Relaxed structures from a DFT study of B on Mg's site in MgO (Fm-3m)

They can include metastable forms, forms that only their symmetry keeps from distorting, and reference structures, such as a clean host or a free molecule. Many lattices were held, and may come from another functional. Learned potentials proposed many of the starting structures, and made any amorphous part.

A supercell with the defect (1 B, 79 Mg and 80 O atoms, net moment 1 μB), relaxed in HSE06:
160
Lattice="4.2038 8.4076 -8.4076 8.4076 8.4076 4.2038 8.4076 -8.4076 4.2038" pbc="T T T"
O 8.416 4.201 -6.289
Mg 4.202 6.289 -6.3
O 6.306 6.308 -6.296
Mg 8.408 6.303 -6.303
Mg 6.301 8.395 -6.299
O 8.396 8.404 -6.299
Mg 10.524 2.107 -4.251
O 8.454 2.106 -4.156
Mg 4.209 4.194 -4.201
O 6.317 4.197 -4.195
Mg 8.405 4.201 -4.195
O 10.519 4.198 -4.203
O 4.222 6.276 -4.204
Mg 6.295 6.307 -4.199
O 8.406 6.309 -4.196
Mg 10.515 6.326 -4.223
O 6.267 8.442 -4.207
Mg 8.41 8.406 -4.205
O 10.509 8.404 -4.202
O 8.408 10.508 -4.2
Mg 10.524 10.506 -4.214
O 12.597 10.507 -4.174
O 10.516 12.608 -4.211
Mg 12.61 16.8 -4.201
Mg 12.681 2.114 -2.169
Mg 10.526 4.274 -2.169
Mg 6.31 0.002 -2.083
O 8.433 0.019 -2.091
O 12.611 0.013 -2.099
O 2.096 2.094 -2.103
Mg 4.2 2.098 -2.107
O 6.28 2.1 -2.115
O 14.715 2.105 -2.093
O 4.2 4.198 -2.102
Mg 6.297 4.2 -2.096
O 8.427 4.203 -2.096
O 12.641 4.233 -2.129
Mg 14.733 4.223 -2.116
O 16.815 4.208 -2.099
O 6.304 6.311 -2.103
Mg 8.398 6.305 -2.099
O 10.515 6.31 -2.094
Mg 12.632 6.327 -2.119
O 14.726 6.31 -2.091
O 8.399 8.407 -2.104
Mg 10.512 8.418 -2.112
O 12.614 8.406 -2.092
Mg 14.726 8.405 -2.09
O 16.833 8.411 -2.081
Mg 8.408 10.507 -2.104
O 10.502 10.505 -2.099
Mg 12.609 10.506 -2.094
O 14.727 10.506 -2.07
Mg 16.826 10.508 -2.091
Mg 10.513 12.6 -2.107
O 12.616 12.602 -2.095
Mg 14.717 12.612 -2.088
Mg 10.52 -0.021 -2.015
Mg 8.396 2.107 -2.014
O 10.618 2.208 -1.876
B 10.914 2.503 -0.402
O 12.388 2.207 -0.105
O 10.617 3.978 -0.105
Mg 10.501 -2.158 0.011
Mg 6.313 -2.096 0.001
O 8.388 -2.132 -0.002
O 10.511 -0.197 0
O 2.095 -0.009 -0.003
Mg 4.198 -0.015 0.003
O 6.277 -0.023 -0.001
Mg 12.528 -0.02 -0.005
Mg 8.472 0.061 0.007
Mg 2.115 2.098 -0.014
O 4.186 2.096 0.002
Mg 6.254 2.088 0.01
O 8.215 2.1 0.001
Mg 14.764 2.108 -0.005
Mg 8.392 4.118 -0.006
Mg 4.203 4.213 -0.002
O 6.28 4.222 -0.001
O 14.718 4.196 -0.005
Mg 16.832 4.209 0.001
Mg 12.682 4.273 -0.014
Mg 6.306 6.298 -0.003
O 8.442 6.268 -0.007
O 12.606 6.309 -0.005
Mg 14.738 6.323 0.007
O 16.826 6.31 0.008
Mg 18.927 6.302 0.01
Mg 10.517 6.357 -0.008
Mg 8.4 8.405 -0.006
O 10.505 8.411 -0.002
Mg 12.621 8.416 0.004
O 14.725 8.408 0.013
Mg 16.836 8.417 0.027
O 18.933 8.44 0.041
Mg 10.507 10.508 -0.003
O 12.608 10.504 0.001
Mg 14.723 10.507 0.019
O 10.506 12.59 0
Mg 10.505 0.062 2.039
Mg 8.473 2.093 2.039
Mg 6.309 -4.197 2.093
O 8.406 -4.212 2.102
Mg 10.512 -4.206 2.104
O 6.303 -2.105 2.105
Mg 8.421 -2.089 2.087
O 10.511 -2.128 2.121
Mg 12.597 -2.099 2.097
Mg 6.316 0.01 2.089
O 8.41 0.001 2.1
O 12.605 0.021 2.081
Mg 14.691 0.007 2.092
Mg 4.21 2.1 2.105
O 6.28 2.1 2.119
Mg 12.527 2.106 2.118
O 14.672 2.105 2.067
Mg 10.517 4.116 2.118
Mg 6.312 4.189 2.097
O 8.432 4.194 2.08
O 12.609 4.199 2.084
Mg 14.711 4.2 2.108
O 16.81 4.192 2.097
O 6.317 6.307 2.107
Mg 8.418 6.28 2.092
O 10.515 6.264 2.065
Mg 12.61 6.299 2.109
O 14.713 6.302 2.094
Mg 16.825 6.305 2.119
O 18.923 6.274 2.085
O 8.41 8.397 2.099
Mg 10.507 8.401 2.102
O 12.6 8.398 2.1
O 10.512 2.1 2.299
O 8.405 -6.304 4.202
Mg 8.427 -4.183 4.186
O 10.516 -4.209 4.204
O 8.406 -2.094 4.2
Mg 10.516 -2.084 4.192
O 12.615 -2.092 4.205
Mg 8.424 0.014 4.193
O 10.516 -0.017 4.237
Mg 12.601 0.004 4.203
O 14.717 -0.006 4.198
O 12.632 2.1 4.235
Mg 14.701 2.098 4.197
O 16.803 2.095 4.196
Mg 8.416 4.183 4.203
O 10.515 4.216 4.235
Mg 12.608 4.196 4.215
O 14.705 4.196 4.2
Mg 16.807 4.198 4.202
O 8.414 6.3 4.2
Mg 10.508 6.287 4.204
O 12.604 6.294 4.203
Mg 10.503 2.089 4.261
Mg 12.623 -2.096 6.308
Mg 14.719 -0.007 6.304
O 14.724 2.099 6.307
Mg 16.819 2.099 6.294
